Relaxed structures from a DFT study of the gas-phase insertion MoOCl3 + SiH2 → MoO(SiH2Cl)Cl2

They can include metastable forms and fragments. Learned potentials proposed many of the starting structures.

A free molecule (3 Cl, 2 H, 1 Mo, 1 O and 1 Si atoms, doublet), relaxed in ωB97X-D3(BJ):
8
pbc="F F F"
Mo 0.099 0.685 -1.21
Cl 1.575 -0.779 -2.074
Cl -2.109 0.509 -1.636
O 0.638 2.098 -0.573
Si -0.158 -0.453 0.985
H -0.643 -1.836 0.764
H -1.085 0.302 1.857
Cl 1.682 -0.526 1.886

An intermediate (3 Cl, 2 H, 1 Mo, 1 O and 1 Si atoms, doublet), relaxed in ωB97X-D3(BJ):
8
pbc="F F F"
Mo 0.502 0.943 -0.178
Cl 0.394 2.597 1.418
Cl 2.625 0.246 0.234
Cl -1.853 0.293 0.547
O 0.446 1.378 -1.757
Si -0.539 -1.289 -0.079
H -0.415 -2.221 1.063
H -1.159 -1.948 -1.248

The reactants' complex (3 Cl, 2 H, 1 Mo, 1 O and 1 Si atoms, doublet), relaxed in ωB97X-D3(BJ):
8
pbc="F F F"
Mo 0.812 0.774 -1.307
Cl -1.475 0.284 -1.155
Cl 0.966 -0.658 0.634
Cl 1.839 -0.178 -3.098
O 1.116 2.286 -0.757
Si -1.083 -0.927 1.326
H -1.397 0.37 1.98
H -0.78 -1.951 2.378
